Relaxed structures: amorphous SiO2/HfO2 with an oxide layer of 75% Ho and 25% Y

Each slab has the added oxide between SiO2 below and HfO2 above. Learned potentials melted, quenched and relaxed it. DFT then relaxed only its middle, for up to 12 steps.

A slab (Hf24Ho6O108Si24Y2), relaxed in r2SCAN:
164
Lattice="10.5 0 0 0 10.5 0 0 0 29" pbc="T T F"
O 4.412 6.795 5.262
O 7.144 5.593 5.363
O 6.762 8.245 5.402
O 9.366 8.758 5.41
O 7.743 0.365 5.596
O 1.712 7.989 5.592
O 9.973 4.476 5.845
O 1.966 5.513 5.798
Si 6.051 6.814 5.777
Si 2.872 6.86 5.983
Si 7.913 9.271 5.991
O 7.751 3.126 6.141
Si 8.308 4.665 6.167
Si 0.274 8.526 6.23
O 5.55 1.588 6.272
Si 7.18 1.645 6.471
Si 0.908 4.649 6.704
O 0.64 10.018 6.721
O 3.124 0.401 6.822
O 1.903 3.441 7.227
Si 4.538 0.977 7.39
O 5.881 6.712 7.389
O 10.245 7.582 7.43
O 8.402 5.485 7.564
O 3.268 7.054 7.56
O 7.734 9.245 7.639
Si 1.796 0.036 7.692
O 4.245 4.676 7.765
O 7.498 1.3 8.049
O 0.429 5.288 8.136
Si 4.544 6.226 8.147
Si 3.195 3.532 8.239
Si 9.655 6.299 8.215
O 5.365 10.351 8.24
O 4.045 2.17 8.348
O 1.057 1.199 8.587
Si 6.973 10.341 8.598
O 2.264 9.379 8.738
O 4.536 6.562 9.698
O 2.595 3.717 9.793
O 9.605 6.686 9.792
Si 1.162 10.367 9.775
O 10.162 9.829 9.98
O 7.478 10.174 10.111
O 0.253 4.616 10.817
Si 1.414 3.522 10.963
O 6.472 7.432 10.997
Si 8.86 9.948 10.957
Si 4.854 7.399 11.052
O 1.992 10.433 11.114
O 0.554 2.147 11.154
Si 10.119 6.043 11.252
O 4.167 8.869 11.29
O 8.7 8.589 11.793
O 9.149 0.613 12.02
O 8.632 5.994 11.985
Si 7.715 7.336 12.048
Si 3.079 9.798 12.109
Ho 4.383 4.21 12.205
O 4.241 6.402 12.153
O 2.315 3.621 12.328
O 0.684 6.665 12.296
Si 10.231 1.719 12.53
O 5.543 2.439 12.529
O 3.652 0.667 12.808
O 2.318 8.924 13.224
Si 5.166 1.107 13.314
O 9.513 2.853 13.381
O 5.94 10.227 13.406
O 7.02 7.406 13.481
O 0.791 1.094 13.642
Y 2.507 6.729 13.615
O 3.812 4.689 14.19
Y 2.445 2.498 14.464
Hf 6.027 8.58 14.653
O 4.312 7.611 14.757
O 4.751 1.661 14.863
Ho 0.987 9.572 14.894
O 9.464 8.23 15.17
Ho 9.812 2.435 15.474
O 1.068 3.832 15.648
O 1.501 7.299 15.584
O 8.764 4.32 15.735
Ho 10.016 6.119 15.709
O 7.247 9.973 15.667
O 9.719 0.21 15.782
Ho 4.873 5.795 15.837
O 2.083 0.649 15.902
O 6.024 3.804 15.945
Si 8.747 9.439 15.945
O 6.602 7.256 16.087
Si 4.96 2.613 16.163
O 3.454 3.088 16.514
Hf 7.633 4.195 17.32
O 8.417 2.265 17.411
O 3.276 5.759 17.414
O 5.508 1.851 17.483
O 8.622 6.063 17.517
O 8.531 9.028 17.549
Hf 1.854 4.013 17.639
O 0.649 5.722 17.63
O 0.643 9.149 17.608
O 3.136 9.129 17.65
O 0.755 2.191 17.753
Hf 2.009 7.451 17.842
Hf 1.858 0.298 17.857
Ho 7.142 0.412 17.885
O 6.014 5.596 17.876
O 5.871 9.1 17.89
Hf 7.096 7.439 18.088
O 3.383 0.633 19.134
O 3.353 3.795 19.099
Hf 9.778 2.244 19.182
O 8.678 4.046 19.152
Hf 4.468 9.186 19.241
Hf 9.83 9.199 19.247
O 8.739 0.461 19.344
Hf 4.537 5.577 19.267
Hf 9.822 5.769 19.257
Hf 4.644 2.221 19.36
O 3.399 7.345 19.386
O 0.682 4.006 19.609
O 0.728 7.448 19.601
O 8.64 7.5 19.563
O 0.707 0.364 19.666
O 5.876 0.487 19.742
O 5.866 7.366 19.747
O 5.836 3.866 19.756
O 10.009 2.18 21.346
O 10.008 5.679 21.346
O 10.007 9.179 21.346
O 4.755 2.181 21.37
O 4.754 5.68 21.369
O 4.754 9.18 21.37
O 2.037 2.173 21.555
O 7.282 2.182 21.553
O 2.036 5.675 21.552
O 7.281 5.68 21.554
O 2.037 9.176 21.555
O 7.279 9.181 21.556
Hf 0.922 0.425 21.834
Hf 0.922 3.924 21.831
Hf 0.922 7.425 21.831
Hf 6.167 0.431 21.851
Hf 6.167 3.93 21.852
Hf 6.167 7.429 21.851
Hf 8.759 2.179 22.933
Hf 8.759 5.678 22.933
Hf 8.758 9.179 22.933
Hf 3.502 2.174 22.953
Hf 3.501 5.674 22.951
Hf 3.502 9.174 22.953
O 4.797 0.428 23.325
O 10.05 0.429 23.301
O 4.798 3.928 23.327
O 10.053 3.926 23.302
O 4.798 7.426 23.326
O 10.051 7.43 23.3
O 2.354 0.424 23.374
O 7.611 0.432 23.368
O 2.354 3.924 23.369
O 7.613 3.931 23.369
O 2.354 7.424 23.369
O 7.612 7.429 23.368

A slab (Hf24Ho6O108Si24Y2), relaxed in r2SCAN:
164
Lattice="10.5 0 0 0 10.5 0 0 0 29" pbc="T T F"
O 4.008 6.889 5.123
O 1.86 5.415 5.249
O 0.987 2.714 5.261
O 1.375 8.033 5.307
O 0.278 0.039 5.453
O 5.607 4.732 5.493
O 6.736 7.254 5.508
Si 2.464 6.873 5.72
O 9.162 8.438 5.661
O 5.872 1.86 5.844
Si 5.41 6.345 5.817
Si 0.933 4.253 5.882
O 9.908 4.815 5.988
Si 0.179 8.973 5.96
Si 1.073 1.298 6.112
O 6.916 9.828 6.106
O 2.594 0.757 6.334
Si 6.163 3.413 6.31
O 7.766 3.491 6.329
Si 7.649 8.38 6.298
Si 6.219 0.589 6.841
Si 8.824 4.387 7.128
O 2.664 7.051 7.34
O 1.383 4.031 7.412
O 5.21 6.527 7.416
O 4.829 0.07 7.537
O 0.527 1.597 7.642
O 0.377 8.959 7.558
Si 3.307 0.58 7.789
O 5.564 3.476 7.811
O 8.032 5.595 7.808
O 7.77 8.082 7.909
O 7.292 1.156 7.953
Si 3.836 6.4 8.267
O 3.392 2.081 8.411
Si 0.557 3.048 8.391
O 9.531 3.603 8.369
O 3.46 4.846 8.389
Si 4.21 3.451 8.675
O 2.446 10.055 8.751
Si 7.976 6.821 8.876
Si 1.058 9.309 8.972
Si 7.338 0.567 9.499
O 9.339 6.876 9.714
O 4.083 7.136 9.662
O 1.258 7.94 9.764
O 8.154 9.652 9.798
O 6.731 6.75 9.918
O 0.203 10.313 9.923
O 0.912 2.951 9.96
O 5.88 0.42 10.143
O 4.764 3.535 10.204
O 0.991 5.487 10.379
O 8.447 1.355 10.517
Si 0.251 6.925 10.522
Si 5.357 7.147 10.668
Si 9.317 10.387 10.692
Si 0.666 4.092 11.129
O 5.327 8.573 11.412
Si 5.467 4.18 11.505
Si 5.233 10.252 11.541
O 7.058 3.894 11.598
O 3.8 0.408 11.733
O 9.659 4.19 11.746
O 5.074 5.82 11.658
O 0.092 7.331 12.04
O 1.798 3.779 12.226
O 9.394 10.154 12.276
Si 8.279 4.452 12.613
O 6.201 0.156 12.758
O 4.677 3.566 12.762
Ho 2.946 1.984 12.906
Y 7.929 1.265 12.96
O 7.883 5.889 13.157
Ho 3.313 5.144 13.422
Ho 10.172 8.474 13.74
O 1.711 0.538 13.847
O 8.336 3.322 13.8
O 2.896 3.548 14.695
O 4.338 6.505 14.723
Ho 6.786 6.868 14.809
O 8.31 8.402 14.778
O 8.42 1.012 15
O 0.922 6.879 15.063
Si 1.615 10.488 15.338
O 0.175 9.79 15.536
O 2.759 9.333 15.726
Hf 8.747 2.792 15.861
O 10.448 3.914 15.863
O 8.107 5.609 16.003
Hf 10.13 5.966 16.328
Ho 2.958 6.977 16.282
O 2.096 1.121 16.433
Ho 8.682 9.862 16.402
O 6.971 3.089 16.636
Y 2.102 3.457 16.617
O 6.407 7.377 17.009
O 5.644 10.195 17.119
Hf 3.679 10.35 17.277
O 9.414 1.542 17.405
O 3.686 5.056 17.372
O 1.214 5.529 17.467
O 9.587 7.751 17.488
O 3.872 8.332 17.849
O 4.087 1.819 17.949
Hf 7.456 5.903 17.972
O 9.29 5.056 18.248
Hf 5.967 2.727 18.257
Hf 6.13 8.786 18.543
O 7.943 9.774 18.552
O 6.037 4.717 18.665
O 2.606 10.366 19.113
O 2.204 3.556 19.185
Hf 0.503 5.004 19.32
Hf 3.973 5.104 19.312
Hf 9.177 1.429 19.384
O 7.306 1.972 19.358
O 7.502 7.343 19.394
Hf 9.248 8.357 19.405
O 2.358 6.437 19.591
Hf 3.068 1.818 19.701
Hf 3.197 8.265 19.731
O 4.828 6.913 19.913
O 5.002 9.75 19.932
O 4.667 3.113 20.011
O 10.263 3.068 19.954
O 10.153 10.171 19.964
O 10.344 6.76 20.055
O 3.719 1.412 21.647
O 8.969 1.416 21.636
O 3.718 4.912 21.648
O 8.972 4.918 21.633
O 3.715 8.419 21.648
O 8.969 8.426 21.633
O 1 1.417 21.839
O 6.247 1.414 21.841
O 1.001 4.914 21.835
O 6.247 4.917 21.834
O 0.998 8.418 21.84
O 6.244 8.417 21.835
Hf 5.133 3.165 22.128
Hf 10.386 3.164 22.118
Hf 5.132 6.666 22.128
Hf 10.388 6.666 22.117
Hf 5.13 10.165 22.131
Hf 10.384 10.168 22.121
Hf 2.47 1.413 23.233
Hf 7.724 1.414 23.224
Hf 2.469 4.911 23.231
Hf 7.723 4.917 23.218
Hf 2.468 8.415 23.234
Hf 7.721 8.417 23.22
O 3.767 3.161 23.604
O 6.577 3.169 23.649
O 9.017 3.167 23.589
O 1.325 6.663 23.649
O 3.767 6.664 23.604
O 6.578 6.668 23.648
O 9.02 6.669 23.586
O 3.766 10.164 23.609
O 9.018 10.168 23.596
O 1.322 3.166 23.655
O 1.323 10.166 23.654
O 6.576 10.164 23.653

A slab (Hf24Ho6O108Si24Y2), relaxed in r2SCAN:
164
Lattice="10.5 0 0 0 10.5 0 0 0 29" pbc="T T F"
O 7.545 0.778 5.14
O 10.329 0.141 5.256
O 1.851 8.677 5.367
O 4.796 1.503 5.483
O 2.276 0.732 5.633
O 2.401 5.958 5.585
O 6.737 3.185 5.652
Si 8.825 0.057 5.868
Si 6.364 1.635 5.897
O 4.416 7.71 5.869
O 8.548 8.969 5.863
Si 2.773 7.508 6.021
Si 1.202 10.078 5.961
O 2.776 3.269 6.144
O 6.147 5.694 6.063
Si 3.366 1.736 6.25
O 0.393 4.509 6.599
Si 2.027 4.667 6.553
Si 6.69 4.343 6.764
O 9.346 6.672 6.804
Si 5.548 6.995 6.825
Si 8.456 7.984 7.129
O 8.212 4.478 7.307
O 6.854 7.806 7.337
O 8.913 0.657 7.4
Si 9.656 5.201 7.415
O 6.475 1.238 7.479
O 2.497 7.604 7.62
O 0.888 9.844 7.551
O 3.584 1.217 7.766
O 5.593 3.934 7.906
O 2.55 5.073 8.041
O 4.798 6.534 8.185
O 9.142 8.653 8.433
Si 7.773 1.135 8.462
Si 3.217 6.475 8.531
Si 0.05 9.358 8.854
O 10.115 5.268 8.962
Si 4.056 0.978 9.294
O 8.298 2.419 9.252
Si 5.412 3.806 9.504
O 4.911 10.107 9.537
O 7.427 0.06 9.586
O 4.937 2.268 9.8
O 10.1 0.096 9.871
O 6.815 4.291 10.112
O 2.914 6.675 10.108
O 0.712 8.544 10.121
O 2.779 0.791 10.304
O 4.418 4.718 10.353
Si 6.258 9.87 10.425
Si 9.79 5.537 10.535
O 8.632 6.666 10.474
Si 7.965 3.279 10.578
O 6.706 8.366 10.747
O 9.227 4.088 11.104
Si 10.416 9.606 11.15
Si 3.589 5.753 11.265
Si 8.005 7.717 11.521
O 0.401 5.87 11.605
Si 2.541 0.192 11.796
O 7.288 2.479 11.786
O 6.09 0.112 11.866
O 9.142 8.912 11.86
O 3.24 9.234 11.973
O 0.933 10.422 12.13
O 2.812 4.8 12.298
O 4.366 6.859 12.261
Si 6.877 1.248 12.73
O 2.982 1.221 12.941
O 7.581 7.012 12.871
Si 3.443 8.008 12.997
O 8.204 0.8 13.465
Ho 3.945 3.277 13.453
Ho 0.841 5.1 13.526
O 2.088 7.262 13.526
O 5.748 1.754 13.806
O 5.498 4.53 14.254
O 2.012 3.362 14.42
Y 6.115 6.894 14.36
O 4.125 8.48 14.396
Ho 1.402 1.294 14.655
O 0.397 9.486 14.795
O 9.601 4.239 14.867
O 6.806 8.933 14.998
Ho 8.695 10.002 15.041
Y 7.356 3.605 15.13
Ho 5.282 10.4 15.166
O 0.308 6.525 15.284
Hf 1.534 8.047 15.343
O 7.309 5.746 15.72
O 3.191 0.719 15.807
O 10.159 1.106 15.987
O 7.066 1.04 16.087
Hf 10.042 5.151 16.595
O 2.112 7.295 17.117
O 8.353 3.992 17.29
O 5.303 7.13 17.322
O 1.403 4.506 17.375
O 1.601 9.624 17.44
O 5.348 4.458 17.461
O 8.72 9.489 17.472
O 5.146 10.064 17.524
O 8.919 6.562 17.631
Ho 3.526 5.826 17.654
Hf 6.94 5.866 17.682
Hf 10.408 0.298 17.755
Hf 3.187 0.454 17.815
Hf 7.168 0.42 17.977
O 1.355 1.551 18.382
O 3.695 2.247 18.466
O 8.948 1.384 18.608
O 6.62 2.069 18.957
Hf 1.69 3.394 19.008
Hf 5.232 8.407 19.005
Hf 8.497 3.22 19.13
Hf 5.163 3.385 19.113
Hf 8.947 8.063 19.088
Hf 1.746 8.233 19.059
O 6.998 7.295 19.192
O 3.534 7.236 19.298
O 0.178 7.104 19.351
O 10.331 4.05 19.509
O 3.368 4.524 19.538
O 10.432 9.633 19.544
O 3.39 9.779 19.507
O 6.948 4.583 19.556
O 6.824 9.75 19.586
O 1.659 3.288 21.22
O 5.16 3.287 21.217
O 8.663 3.289 21.215
O 1.652 8.539 21.212
O 5.161 8.537 21.212
O 8.671 8.539 21.212
O 1.659 0.566 21.407
O 5.161 0.562 21.408
O 8.662 0.566 21.404
O 1.658 5.813 21.408
O 5.159 5.812 21.409
O 8.66 5.815 21.404
Hf 3.407 4.698 21.702
Hf 6.91 4.699 21.699
Hf 10.408 4.696 21.7
Hf 10.411 9.947 21.698
Hf 3.408 9.952 21.696
Hf 6.913 9.95 21.694
Hf 1.659 2.032 22.802
Hf 5.161 2.034 22.799
Hf 8.662 2.033 22.797
Hf 1.657 7.286 22.797
Hf 5.16 7.285 22.796
Hf 8.662 7.285 22.795
O 3.41 0.886 23.223
O 6.911 0.885 23.222
O 10.41 0.882 23.225
O 3.41 3.327 23.175
O 6.912 3.327 23.17
O 10.406 3.325 23.174
O 3.408 6.138 23.224
O 6.91 6.137 23.223
O 10.407 6.133 23.224
O 3.406 8.578 23.164
O 6.913 8.577 23.164
O 10.411 8.576 23.175

A slab (Hf24Ho6O108Si24Y2), relaxed in r2SCAN:
164
Lattice="10.5 0 0 0 10.5 0 0 0 29" pbc="T T F"
O 3.939 5.173 5.214
O 6.318 6.711 5.191
O 1.421 1.264 5.445
O 8.316 8.392 5.37
O 9.181 1.003 5.511
O 1.202 4.577 5.509
O 3.978 0.631 5.646
O 0.269 9.429 5.646
O 8.992 4.563 5.708
O 10.44 6.802 5.717
O 5.67 9.144 5.678
O 6.534 1.057 5.87
Si 5.37 5.598 5.883
Si 0.126 0.5 6.029
O 6.305 4.277 6.039
Si 6.825 8.054 5.952
Si 2.709 4.539 6.102
Si 9.786 8.22 6.076
Si 10.389 5.257 6.19
Si 5.329 0.082 6.32
Si 2.78 1.459 6.314
O 3.137 3.019 6.399
Si 7.97 1.132 6.593
Si 7.769 4.099 6.697
O 8.038 2.604 7.228
O 4.993 6.322 7.283
O 2.613 5.385 7.486
O 0.086 0.824 7.641
O 7.034 8.044 7.581
O 9.595 8.329 7.691
O 8.042 10.459 7.704
O 2.591 0.856 7.815
O 10.423 5.112 7.825
O 5.168 0.045 7.943
O 7.86 4.992 8.047
Si 3.793 6.082 8.326
Si 8.206 8.943 8.27
Si 1.27 0.757 8.742
Si 9.235 4.966 8.917
O 3.446 7.543 8.982
Si 4.927 0.509 9.47
O 1.117 9.804 9.497
O 4.242 5.253 9.643
O 4.109 1.864 9.807
O 9.62 3.724 9.837
O 8.175 8.811 9.849
O 1.45 1.856 9.875
O 8.952 6.241 9.873
O 6.366 0.573 10.236
O 4.054 9.855 10.175
Si 3.806 8.277 10.376
Si 2.788 2.167 10.749
Si 8.827 7.582 10.719
Si 1.003 9.079 10.946
O 2.659 3.769 11.013
O 10.333 7.995 11.086
Si 3.977 4.744 11.167
O 5.126 7.727 11.155
O 2.459 8.331 11.315
Si 9.528 3.708 11.474
O 5.294 3.866 11.533
Si 6.974 0.408 11.712
O 7.925 3.498 11.676
O 7.748 7.486 11.927
O 8.504 0.312 11.991
O 10.402 2.49 12.072
O 2.867 1.565 12.216
O 10.179 4.974 12.223
O 0.874 10.1 12.153
Si 6.24 7.942 12.348
Si 6.534 3.415 12.446
O 3.49 5.666 12.372
O 6.232 9.64 12.585
O 6.367 1.71 12.671
Ho 1.318 3.974 13.162
Y 2.794 10.163 13.296
Y 10.102 0.829 13.412
O 5.867 7.068 13.628
O 6.593 4.221 13.808
Ho 3.7 6.382 14.427
O 3.554 8.518 14.54
Hf 6.306 0.637 14.561
O 4.341 0.56 14.698
O 1.231 0.017 14.776
O 0.196 2.892 14.774
O 2.226 4.864 14.928
O 8.438 0.288 15.052
Hf 6.795 5.759 15.153
O 6.627 2.145 15.71
O 7.975 7.284 15.699
O 6.151 9.586 15.804
Ho 8.897 2.591 15.999
O 5.097 5.9 16.025
Hf 4.06 9.594 16.187
O 7.692 4.463 16.398
Hf 8.053 9.067 16.368
Ho 1.625 3.737 16.648
Hf 1.066 10.284 16.775
O 2.369 8.695 16.895
O 2.965 0.673 17.123
O 10.454 1.516 17.13
O 9.947 9.029 17.105
O 4.126 3.16 17.4
Hf 6.159 2.856 17.516
O 10.383 4.78 17.577
O 4.816 8.896 17.99
O 8.207 2.534 18.102
O 2.39 5.161 18.245
O 7.574 9.061 18.331
O 5.727 1.125 18.43
Ho 8.317 4.974 18.512
O 6.195 4.607 18.578
Hf 3.374 1.798 18.835
O 1.538 2.535 18.844
Hf 4.3 5.167 18.918
O 1.015 10.099 18.901
Hf 10.079 1.848 19.13
Ho 2.767 8.654 19.061
O 1.018 7.393 19.207
Hf 9.901 8.776 19.161
Hf 5.912 9.824 19.247
Hf 0.699 5.46 19.3
O 9.159 6.806 19.592
O 3.883 0.004 19.799
O 9.154 0.122 19.777
O 9.62 3.74 19.817
O 3.971 6.935 19.762
O 3.931 3.496 19.858
O 0.081 1.796 21.393
O 5.332 1.797 21.395
O 0.082 5.306 21.391
O 5.332 5.302 21.395
O 0.084 8.803 21.392
O 5.333 8.803 21.394
O 2.805 1.806 21.588
O 8.054 1.807 21.588
O 2.805 5.306 21.589
O 8.053 5.306 21.587
O 2.805 8.805 21.587
O 8.056 8.805 21.588
Hf 3.92 0.056 21.878
Hf 9.17 0.056 21.876
Hf 3.919 3.556 21.881
Hf 9.168 3.557 21.877
Hf 3.92 7.057 21.878
Hf 9.17 7.056 21.875
Hf 1.334 1.803 22.977
Hf 6.585 1.803 22.979
Hf 1.333 5.305 22.977
Hf 6.585 5.305 22.979
Hf 1.334 8.804 22.977
Hf 6.586 8.804 22.978
O 0.041 0.055 23.349
O 0.042 3.557 23.347
O 0.041 7.057 23.349
O 2.482 0.055 23.401
O 5.292 0.056 23.35
O 7.733 0.055 23.401
O 2.482 3.555 23.405
O 5.292 3.555 23.352
O 7.733 3.557 23.404
O 2.482 7.055 23.402
O 5.292 7.059 23.351
O 7.733 7.053 23.403

A slab (Hf24Ho6O108Si24Y2), relaxed in r2SCAN:
164
Lattice="10.5 0 0 0 10.5 0 0 0 29" pbc="T T F"
O 1.486 5.811 5.038
O 1.448 0.438 5.332
O 2.027 2.975 5.294
O 0.643 8.482 5.394
O 9.312 0.175 5.713
O 3.98 1.221 5.709
O 10.128 4.132 5.791
Si 1.259 4.335 5.751
O 6.756 0.891 5.875
Si 1.515 7.2 5.947
Si 2.407 1.551 6.028
O 5.111 9.277 5.955
Si 0.287 9.986 5.954
O 3.102 7.544 6.161
Si 5.26 0.381 6.28
Si 8.188 0.898 6.687
Si 4.492 8.036 6.839
O 8.543 2.497 7.013
Si 9.067 4.085 7.046
O 7.865 5.227 6.968
O 5.612 6.841 7.034
O 1.867 4.511 7.254
O 0.76 6.857 7.353
O 0.387 9.993 7.577
O 2.063 1.444 7.658
Si 6.961 6.324 7.833
O 5.217 0.581 7.88
O 8.077 10.421 8.032
Si 0.943 5.465 8.174
O 10.018 4.666 8.297
O 7.754 7.709 8.266
O 4.125 8.691 8.296
Si 0.948 0.635 8.578
O 10.243 1.663 8.917
Si 7.712 9.161 9.01
Si 4.861 9.972 8.989
O 6.636 5.424 9.191
O 6.224 9.401 9.542
O 1.511 5.971 9.629
O 8.383 3.478 9.889
O 3.102 4.111 9.893
O 1.489 0 9.972
O 4.031 0.24 10.08
Si 9.677 2.535 10.167
Si 7.22 4.508 10.418
O 8.48 9.081 10.461
O 0.471 3.391 10.632
Si 2.749 5.59 10.654
Si 2.716 0.417 10.935
Si 2.05 3.385 10.925
O 6.121 3.574 11.185
O 3.626 6.774 11.197
O 9.266 1.461 11.285
O 2.497 1.942 11.426
O 7.819 5.526 11.53
Si 7.745 8.991 11.925
O 2.279 4.597 12.024
O 6.175 8.869 12.072
O 3.062 10.156 12.332
O 5.14 1.391 12.385
Si 6.035 2.745 12.598
Si 8.816 1.3 12.828
O 8.334 7.717 12.851
Ho 4.388 7.917 12.923
O 8.308 10.208 12.931
Si 7.57 6.232 12.969
O 7.51 2.237 13.083
Si 4.111 0.514 13.324
O 6.028 6.509 13.379
O 10.009 1.617 13.822
O 5.39 3.606 13.804
O 2.151 8.074 14.094
O 8.12 5.395 14.224
O 4.827 9.919 14.239
O 3.42 1.598 14.303
Ho 2.955 3.776 14.288
O 1.207 5.466 14.284
O 3.737 6.013 14.556
Si 2.231 6.619 14.766
Y 7.702 8.928 14.98
Ho 5.752 5.351 15.352
Ho 9.886 5.332 15.494
Y 0.617 8.903 15.763
Ho 5.142 1.462 15.873
Ho 10.465 1.803 15.896
O 9.311 7.46 15.882
O 1.594 3.404 16.003
O 9.259 10.279 15.974
O 8.921 3.478 16.149
O 4.288 3.604 16.112
O 6.627 7.338 16.102
O 6.618 10.335 16.238
O 1.816 6.87 16.331
O 1.585 0.296 16.378
O 6.697 5.082 17.525
O 6.656 2.052 17.604
Hf 2.848 3.59 17.623
Hf 7.824 6.984 17.627
Hf 7.893 0.186 17.696
O 4 1.499 17.714
O 3.963 5.534 17.804
O 9.261 5.467 17.777
O 9.283 1.701 17.887
O 1.082 8.742 17.886
Hf 8.055 3.563 17.962
O 3.682 8.819 17.992
O 8.57 8.81 18.124
Hf 2.428 0.054 18.177
Hf 2.501 7.014 18.284
O 1.55 5.005 18.444
O 1.587 2.126 18.482
O 6.306 7.209 19.054
O 6.328 10.435 19.117
Hf 5.311 1.85 19.333
Hf 5.317 5.299 19.271
Hf 5.088 8.845 19.436
Hf 10.236 8.792 19.427
Hf 10.462 1.648 19.512
Hf 10.409 5.476 19.467
O 3.947 3.517 19.619
O 6.509 3.583 19.602
O 9.403 3.58 19.738
O 1.081 7.14 19.734
O 1.071 10.441 19.677
O 3.883 0.118 19.915
O 9.079 0.094 19.891
O 3.886 7.031 19.915
O 9.066 7.023 19.887
O 5.034 1.812 21.533
O 10.281 1.821 21.521
O 5.038 5.314 21.53
O 10.283 5.318 21.524
O 5.038 8.806 21.536
O 10.285 8.815 21.525
O 2.507 1.807 21.717
O 7.753 1.822 21.724
O 2.507 5.306 21.718
O 7.755 5.324 21.729
O 2.511 8.805 21.724
O 7.756 8.818 21.728
Hf 3.624 0.058 22.015
Hf 8.868 0.07 22.008
Hf 3.623 3.558 22.01
Hf 8.869 3.571 22.009
Hf 3.626 7.055 22.014
Hf 8.871 7.07 22.013
Hf 1.034 1.809 23.105
Hf 6.285 1.816 23.118
Hf 1.035 5.307 23.108
Hf 6.285 5.317 23.12
Hf 1.036 8.807 23.109
Hf 6.287 8.814 23.122
O 2.179 0.057 23.532
O 4.988 0.064 23.494
O 7.431 0.068 23.537
O 10.238 0.07 23.479
O 2.183 3.555 23.531
O 4.991 3.566 23.487
O 7.434 3.568 23.54
O 10.241 3.567 23.481
O 2.18 7.054 23.532
O 4.988 7.058 23.495
O 7.433 7.07 23.546
O 10.239 7.065 23.486

A slab (Hf24Ho6O108Si24Y2), relaxed in r2SCAN:
164
Lattice="10.5 0 0 0 10.5 0 0 0 29" pbc="T T F"
O 1.109 0.936 5.15
O 3.78 10.468 5.071
O 6.567 9.819 5.33
O 9.047 0.356 5.36
O 8.426 7.992 5.488
Si 2.573 0.771 5.83
Si 8.095 9.594 5.862
Si 10.237 1.318 5.985
O 10.096 2.97 5.995
O 6.473 6.124 5.987
Si 5.128 10.182 5.995
O 3.135 2.263 6.169
O 8.878 5.301 6.234
Si 7.968 6.648 6.344
O 5.051 3.951 6.514
O 5.435 1.147 6.677
O 4.681 8.892 6.88
Si 4.541 2.48 6.965
Si 9.962 4.317 6.957
Si 5.628 5.337 7.137
O 0.673 5.413 7.236
O 2.347 10.496 7.266
O 10.433 0.871 7.539
O 8.275 9.634 7.475
O 4.578 6.407 7.745
O 2.32 7.533 7.655
O 7.896 7.128 7.913
Si 3.906 7.888 7.894
Si 0.96 6.769 8.13
O 10.276 7.886 8.118
O 6.603 4.826 8.336
Si 1.273 0.52 8.37
O 9.624 3.639 8.404
Si 8.754 8.41 8.426
O 4.354 2.448 8.571
O 1.842 1.926 9.008
O 4.338 8.352 9.382
Si 3.331 1.874 9.661
O 1.164 6.473 9.707
O 1.1 10.065 9.667
Si 6.696 5.062 9.939
O 8.667 8.947 9.918
Si 9.439 3.873 10.031
O 3.534 0.302 10.083
O 8.282 5.023 10.161
O 6.206 6.579 10.231
Si 4.816 7.303 10.521
O 3.579 6.269 10.668
O 0.282 4.142 10.835
Si 2.095 6.858 10.942
Si 2.244 10.089 10.863
O 8.625 2.721 10.982
O 3.464 2.813 10.961
O 5.79 4.143 10.989
O 2.258 8.476 11.286
Si 8.863 8.707 11.498
O 8.884 7.072 11.682
Si 4.563 3.552 11.936
O 5.032 8.071 11.917
O 2.193 0.411 12.233
O 7.46 9.197 12.17
O 1.484 6.331 12.336
O 10.104 9.313 12.281
Si 8.692 3.091 12.557
Y 1.416 4.132 12.691
O 3.61 4.433 12.849
O 5.166 2.346 12.936
O 8.404 4.71 12.91
Si 6.283 8.384 12.876
Si 8.524 6.316 13.045
O 10.144 2.759 13.185
Ho 0.971 8.161 13.428
O 6.98 6.942 13.49
O 7.69 2.366 13.665
Ho 3.666 0.401 13.857
O 5.588 9.371 13.941
O 9.659 6.764 14.122
Si 6.129 2.485 14.308
O 2.37 9.38 14.471
O 0.778 4.515 14.926
O 6.023 3.946 14.971
O 5.733 1.159 15.197
Y 9.615 3.021 15.3
Ho 6.362 6.021 15.626
O 2.701 1.157 15.72
O 0.894 7.866 15.799
Hf 0.039 6.057 15.913
Hf 6.008 9.402 15.934
O 9.695 0.996 15.952
O 8.621 4.947 15.986
O 4.917 7.75 15.985
O 7.56 8.077 15.971
Ho 0.893 10.171 15.991
O 1.69 5.806 17.426
Ho 3.152 7.801 17.405
O 4.59 9.925 17.448
Hf 3.393 1.158 17.568
O 7.274 2.841 17.72
O 4.492 2.9 17.723
O 9.842 3.144 17.657
O 7.033 6.21 17.717
O 9.785 9.483 17.72
O 7.128 9.877 17.651
O 4.342 5.966 17.753
O 9.641 6.407 17.787
Ho 8.567 1.041 17.874
Hf 8.249 8.053 17.916
O 1.891 10.235 17.957
Hf 8.289 4.55 18.075
O 2.018 2.536 18.22
Hf 3.1 4.399 18.238
O 1.683 7.909 19.162
Hf 5.866 2.747 19.27
Hf 0.428 2.95 19.317
Hf 0.544 6.291 19.285
Hf 5.666 6.311 19.299
Hf 0.496 9.554 19.304
Hf 5.723 9.846 19.285
O 6.906 8.068 19.419
O 6.917 1.019 19.565
O 10.047 1.038 19.606
O 6.853 4.547 19.572
O 4.403 8.041 19.628
O 4.321 0.985 19.65
O 1.665 4.602 19.679
O 9.595 4.581 19.743
O 4.344 4.507 19.817
O 9.656 7.992 19.785
O 0.286 2.779 21.405
O 5.539 2.78 21.411
O 0.29 6.275 21.404
O 5.539 6.281 21.412
O 0.288 9.777 21.405
O 5.542 9.776 21.41
O 3.014 2.782 21.607
O 8.26 2.78 21.599
O 3.012 6.283 21.606
O 8.262 6.283 21.598
O 3.011 9.784 21.607
O 8.264 9.78 21.599
Hf 4.128 1.032 21.898
Hf 9.377 1.032 21.887
Hf 4.128 4.534 21.896
Hf 9.376 4.531 21.885
Hf 4.126 8.034 21.898
Hf 9.378 8.031 21.886
Hf 1.54 2.781 22.991
Hf 6.793 2.779 22.993
Hf 1.54 6.279 22.992
Hf 6.795 6.281 22.993
Hf 1.538 9.78 22.993
Hf 6.796 9.778 22.993
O 0.247 1.031 23.36
O 2.687 1.032 23.422
O 5.502 1.03 23.368
O 7.943 1.03 23.415
O 0.247 4.532 23.36
O 2.688 4.531 23.419
O 5.5 4.534 23.368
O 7.941 4.531 23.412
O 0.246 8.031 23.36
O 2.686 8.031 23.421
O 5.5 8.036 23.367
O 7.943 8.029 23.416
